Relaxed structures: P63/mmc BN(0001) on Fd-3m Ge(100)

15 cells of BN(0001) on 5 of Ge(100), with [7-5-20] along [01-3]; the film is strained by +1.1% and −2.7% in the plane and +0.0% along its normal. The learned potential PET-MAD placed the film on the substrate, for up to three pairs of terminations. DFT then relaxed up to 6 Å on each side of the interface, with the rest of the substrate held and the rest of the film rigid, and the same atoms of each slab alone.

The interface (90 B, 80 Ge, 10 H and 90 N atoms), relaxed in r2SCAN+rVV10:
270
Lattice="4.0008 8.0016 0 -8.0016 4.0008 0 0 0 56" pbc="T T F"
H -2.807 2.016 6.991
H -1.188 2.007 6.996
H -6.807 6.016 6.991
H -5.189 6.008 6.996
H -2.807 6.016 6.991
H -1.188 6.008 6.996
H 1.194 6.016 6.991
H 2.812 6.008 6.996
H -2.807 10.017 6.991
H -1.188 10.009 6.996
Ge -3.996 2.009 7.935
Ge 0.005 2.009 7.935
Ge -3.996 6.01 7.935
Ge 0.005 6.01 7.935
Ge -3.996 10.011 7.935
Ge 0.003 0.008 9.312
Ge -3.997 4.009 9.312
Ge 0.003 4.009 9.312
Ge -3.997 8.01 9.312
Ge 0.003 8.01 9.312
Ge -5.998 4.005 10.722
Ge -1.997 4.005 10.722
Ge 2.004 4.005 10.722
Ge -1.997 8.006 10.722
Ge 2.004 8.006 10.722
Ge -1.999 2.005 12.143
Ge -6 6.005 12.143
Ge -1.999 6.005 12.143
Ge 2.001 6.005 12.143
Ge -2 10.006 12.143
Ge -4.001 2 13.559
Ge 0 2 13.559
Ge -4.001 6.001 13.559
Ge 0 6.001 13.559
Ge -4.001 10.002 13.559
Ge 0 0 14.974
Ge -4.001 4.001 14.974
Ge 0 4.001 14.974
Ge -4.001 8.002 14.974
Ge 0 8.002 14.974
Ge -6.001 4.001 16.388
Ge -2 4.001 16.388
Ge 2 4.001 16.388
Ge -2 8.002 16.388
Ge 2 8.002 16.388
Ge -2 2 17.803
Ge -6.001 6.001 17.803
Ge -2 6.001 17.803
Ge 2 6.001 17.803
Ge -2 10.002 17.803
Ge -4.001 2 19.217
Ge 0 2 19.217
Ge -4.001 6.001 19.217
Ge 0 6.001 19.217
Ge -4.001 10.002 19.217
Ge 0 0 20.632
Ge -4.001 4.001 20.632
Ge 0 4.001 20.632
Ge -4.001 8.002 20.632
Ge 0 8.002 20.632
Ge -6.001 4.001 22.046
Ge -2 4.001 22.046
Ge 2 4.001 22.046
Ge -2 8.002 22.046
Ge 2 8.002 22.046
Ge -2 2 23.461
Ge -6.001 6.001 23.461
Ge -2 6.001 23.461
Ge 2 6.001 23.461
Ge -2 10.002 23.461
Ge -0.009 1.925 24.862
Ge -4.01 2.076 24.868
Ge -4.004 6.013 24.926
Ge 0.011 6.051 24.865
Ge -3.995 9.927 24.866
Ge 0.002 3.982 26.185
Ge 0.062 8.097 26.267
Ge -4.052 11.896 26.277
Ge -4.003 4.027 26.398
Ge -4.011 7.985 26.396
Ge -6.094 3.902 27.799
Ge -1.925 3.886 27.75
Ge 1.923 4.14 27.769
Ge 2.003 8.014 27.762
Ge -1.967 8.115 27.792
Ge -0.948 6.005 28.533
Ge 0.971 2.031 28.599
Ge -1.05 10.032 29.05
Ge -1.482 1.963 29.284
Ge 1.443 6.077 29.277
B -5.956 3.109 32.434
N -6.407 4.454 32.422
N -4.005 5.253 32.39
B -5.423 5.509 32.411
N -1.603 6.054 32.419
B -3.022 6.308 32.395
N -5.872 6.854 32.424
N -3.47 7.654 32.393
B -4.889 7.91 32.432
B -2.489 8.709 32.419
N -2.938 10.056 32.416
B 0.176 0.709 32.493
B -1.691 2.307 32.536
N -4.538 2.855 32.471
B 0.71 3.107 32.494
N -2.137 3.654 32.497
B -3.554 3.908 32.452
N 0.264 4.453 32.495
B -1.155 4.707 32.472
B 1.245 5.51 32.506
B -0.62 7.109 32.482
N 3.197 7.655 32.502
B 1.778 7.909 32.548
N -1.07 8.454 32.459
N -5.337 9.253 32.497
B -0.088 9.511 32.505
B -4.359 10.309 32.467
N -0.27 2.054 32.552
N 0.795 6.855 32.555
N 1.327 9.254 32.567
N -5.989 3.069 35.747
N -3.588 3.869 35.75
B -4.036 5.215 35.742
N -5.455 5.47 35.741
N -3.054 6.269 35.739
B -3.503 7.615 35.742
N -4.921 7.87 35.746
N -2.521 8.67 35.744
B -2.969 10.015 35.75
N 0.147 0.669 35.763
B -0.302 2.015 35.766
N -1.721 2.269 35.772
B -4.57 2.814 35.752
N 0.681 3.069 35.762
B -2.17 3.614 35.76
B -6.437 4.415 35.751
B 0.231 4.415 35.764
N -1.188 4.669 35.758
N 1.213 5.469 35.767
B -1.635 6.015 35.752
B -5.903 6.815 35.751
B 0.766 6.815 35.767
N -0.653 7.07 35.758
B 3.166 7.615 35.767
N 1.747 7.87 35.774
B -1.102 8.415 35.754
B -5.37 9.216 35.757
B 1.298 9.216 35.769
N -0.12 9.47 35.761
N -4.387 10.27 35.758
B 0.12 0.73 39.012
N -0.328 2.076 39.012
B -1.747 2.33 39.012
N -4.596 2.876 39.012
B -6.014 3.131 39.012
B 0.653 3.131 39.012
N -2.195 3.676 39.012
B -3.614 3.931 39.012
N -6.463 4.476 39.012
N 0.205 4.476 39.012
B -1.214 4.731 39.012
N -4.062 5.276 39.012
N 2.606 5.276 39.012
B -5.481 5.531 39.012
B 1.187 5.531 39.012
N -1.662 6.077 39.012
B -3.081 6.331 39.012
N -5.93 6.877 39.012
N 0.738 6.877 39.012
B -0.68 7.131 39.012
N -3.529 7.677 39.012
N 3.139 7.677 39.012
B -4.948 7.932 39.012
B 1.72 7.932 39.012
N -1.129 8.477 39.012
B -2.547 8.732 39.012
N 1.272 9.277 39.012
B -0.147 9.532 39.012
N -2.996 10.077 39.012
B -4.414 10.332 39.012
N 0.121 0.726 42.248
B -0.328 2.072 42.248
N -1.747 2.326 42.248
B -4.595 2.872 42.248
N -6.014 3.127 42.248
N 0.654 3.127 42.248
B -2.195 3.672 42.248
N -3.614 3.927 42.248
B -6.463 4.472 42.248
B 0.205 4.472 42.248
N -1.213 4.727 42.248
B -4.062 5.272 42.248
B 2.606 5.272 42.248
N -5.481 5.527 42.248
N 1.188 5.527 42.248
B -1.661 6.072 42.248
N -3.08 6.327 42.248
B -5.929 6.873 42.248
B 0.739 6.873 42.248
N -0.68 7.127 42.248
B -3.529 7.673 42.248
B 3.14 7.673 42.248
N -4.947 7.928 42.248
N 1.721 7.928 42.248
B -1.128 8.473 42.248
N -2.547 8.728 42.248
B 1.272 9.273 42.248
N -0.146 9.528 42.248
B -2.995 10.073 42.248
N -4.414 10.328 42.248
B 0.118 0.736 45.582
N -0.33 2.082 45.583
B -1.749 2.336 45.582
N -4.598 2.882 45.583
B -6.016 3.137 45.582
B 0.652 3.137 45.582
N -2.197 3.682 45.583
B -3.616 3.937 45.582
N -6.465 4.482 45.583
N 0.203 4.482 45.583
B -1.215 4.737 45.582
N -4.064 5.282 45.583
N 2.604 5.282 45.583
B -5.483 5.537 45.582
B 1.185 5.537 45.582
N -1.664 6.082 45.583
B -3.082 6.337 45.582
N -5.931 6.883 45.583
N 0.737 6.883 45.583
B -0.682 7.137 45.582
N -3.531 7.683 45.583
N 3.137 7.683 45.583
B -4.949 7.938 45.582
B 1.719 7.937 45.582
N -1.13 8.483 45.583
B -2.549 8.738 45.582
N 1.27 9.283 45.583
B -0.148 9.538 45.582
N -2.997 10.083 45.583
B -4.416 10.338 45.582
N 0.133 0.729 48.909
B -0.316 2.074 48.909
N -1.734 2.329 48.909
B -4.583 2.875 48.909
N -6.002 3.13 48.909
N 0.666 3.129 48.909
B -2.183 3.675 48.909
N -3.601 3.93 48.909
B -6.45 4.475 48.909
B 0.218 4.475 48.909
N -1.201 4.73 48.909
B -4.05 5.275 48.909
B 2.618 5.275 48.909
N -5.469 5.53 48.909
N 1.2 5.53 48.909
B -1.649 6.075 48.909
N -3.068 6.33 48.909
B -5.917 6.875 48.909
B 0.751 6.875 48.909
N -0.667 7.13 48.909
B -3.516 7.676 48.909
B 3.152 7.676 48.909
N -4.935 7.931 48.909
N 1.733 7.93 48.909
B -1.116 8.476 48.909
N -2.534 8.731 48.909
B 1.285 9.276 48.909
N -0.134 9.531 48.909
B -2.983 10.076 48.909
N -4.402 10.331 48.909

The strained slab of P63/mmc BN(0001) alone (90 B and 90 N atoms), relaxed in r2SCAN+rVV10:
180
Lattice="4.0008 8.0016 0 -8.0016 4.0008 0 0 0 30.24" pbc="T T F"
B 0.106 0.751 6.844
N -0.342 2.096 6.844
B -1.761 2.351 6.844
N -4.61 2.896 6.844
B -6.028 3.151 6.844
B 0.64 3.151 6.844
N -2.209 3.696 6.844
B -3.628 3.951 6.844
N -6.477 4.496 6.844
N 0.191 4.496 6.844
B -1.227 4.752 6.844
N -4.076 5.297 6.844
N 2.592 5.297 6.844
B -5.495 5.552 6.844
B 1.173 5.552 6.844
N -1.676 6.097 6.844
B -3.094 6.352 6.844
N -5.943 6.897 6.844
N 0.725 6.897 6.844
B -0.694 7.152 6.844
N -3.543 7.697 6.844
N 3.125 7.697 6.844
B -4.961 7.952 6.844
B 1.707 7.952 6.844
N -1.142 8.497 6.844
B -2.561 8.752 6.844
N 1.258 9.298 6.844
B -0.16 9.553 6.844
N -3.009 10.098 6.844
B -4.428 10.353 6.844
N 0.097 0.704 10.161
B -0.351 2.05 10.161
N -1.77 2.304 10.161
B -4.619 2.85 10.161
N -6.037 3.105 10.161
N 0.631 3.105 10.161
B -2.218 3.65 10.161
N -3.637 3.905 10.161
B -6.486 4.45 10.161
B 0.183 4.45 10.161
N -1.236 4.705 10.161
B -4.085 5.25 10.161
B 2.583 5.25 10.161
N -5.504 5.505 10.161
N 1.164 5.505 10.161
B -1.684 6.05 10.161
N -3.103 6.305 10.161
B -5.952 6.851 10.161
B 0.716 6.851 10.161
N -0.703 7.106 10.161
B -3.551 7.651 10.161
B 3.116 7.651 10.161
N -4.97 7.906 10.161
N 1.698 7.906 10.161
B -1.151 8.451 10.161
N -2.57 8.706 10.161
B 1.249 9.251 10.161
N -0.169 9.506 10.161
B -3.018 10.051 10.161
N -4.437 10.306 10.161
B 0.099 0.729 13.499
N -0.349 2.075 13.499
B -1.768 2.33 13.499
N -4.617 2.875 13.499
B -6.035 3.13 13.499
B 0.633 3.13 13.499
N -2.216 3.675 13.499
B -3.635 3.93 13.499
N -6.484 4.476 13.499
N 0.184 4.476 13.499
B -1.234 4.73 13.499
N -4.083 5.276 13.499
N 2.585 5.276 13.499
B -5.502 5.53 13.499
B 1.166 5.53 13.499
N -1.683 6.076 13.499
B -3.101 6.331 13.499
N -5.95 6.876 13.499
N 0.718 6.876 13.499
B -0.701 7.131 13.499
N -3.55 7.676 13.499
N 3.118 7.676 13.499
B -4.968 7.931 13.499
B 1.7 7.931 13.499
N -1.149 8.476 13.499
B -2.568 8.731 13.499
N 1.251 9.277 13.499
B -0.167 9.531 13.499
N -3.016 10.077 13.499
B -4.435 10.331 13.499
N 0.1 0.726 16.735
B -0.349 2.071 16.735
N -1.767 2.326 16.735
B -4.616 2.871 16.735
N -6.035 3.126 16.735
N 0.633 3.126 16.735
B -2.216 3.671 16.735
N -3.634 3.926 16.735
B -6.483 4.471 16.735
B 0.185 4.471 16.735
N -1.234 4.726 16.735
B -4.083 5.272 16.735
B 2.585 5.272 16.735
N -5.501 5.526 16.735
N 1.167 5.527 16.735
B -1.682 6.072 16.735
N -3.101 6.327 16.735
B -5.95 6.872 16.735
B 0.718 6.872 16.735
N -0.7 7.127 16.735
B -3.549 7.672 16.735
B 3.119 7.672 16.735
N -4.968 7.927 16.735
N 1.7 7.927 16.735
B -1.149 8.472 16.735
N -2.567 8.727 16.735
B 1.252 9.272 16.735
N -0.167 9.527 16.735
B -3.016 10.073 16.735
N -4.434 10.327 16.735
B 0.098 0.735 20.069
N -0.351 2.081 20.07
B -1.769 2.336 20.069
N -4.618 2.881 20.07
B -6.037 3.136 20.069
B 0.631 3.136 20.069
N -2.218 3.681 20.07
B -3.636 3.936 20.069
N -6.485 4.481 20.07
N 0.183 4.481 20.07
B -1.236 4.736 20.069
N -4.085 5.282 20.07
N 2.583 5.282 20.07
B -5.504 5.536 20.069
B 1.165 5.536 20.069
N -1.684 6.082 20.07
B -3.103 6.337 20.069
N -5.952 6.882 20.07
N 0.716 6.882 20.07
B -0.703 7.137 20.069
N -3.551 7.682 20.07
N 3.117 7.682 20.07
B -4.97 7.937 20.069
B 1.698 7.937 20.069
N -1.151 8.482 20.07
B -2.57 8.737 20.069
N 1.25 9.283 20.07
B -0.169 9.537 20.069
N -3.018 10.083 20.07
B -4.437 10.337 20.069
N 0.112 0.728 23.396
B -0.336 2.074 23.396
N -1.755 2.329 23.396
B -4.604 2.874 23.396
N -6.023 3.129 23.396
N 0.645 3.129 23.396
B -2.203 3.674 23.396
N -3.622 3.929 23.396
B -6.471 4.474 23.396
B 0.197 4.474 23.396
N -1.222 4.729 23.396
B -4.07 5.274 23.396
B 2.598 5.274 23.396
N -5.489 5.529 23.396
N 1.179 5.529 23.396
B -1.67 6.074 23.396
N -3.089 6.329 23.396
B -5.937 6.875 23.396
B 0.731 6.875 23.396
N -0.688 7.13 23.396
B -3.537 7.675 23.396
B 3.131 7.675 23.396
N -4.956 7.93 23.396
N 1.712 7.93 23.396
B -1.137 8.475 23.396
N -2.555 8.73 23.396
B 1.264 9.275 23.396
N -0.155 9.53 23.396
B -3.003 10.075 23.396
N -4.422 10.33 23.396
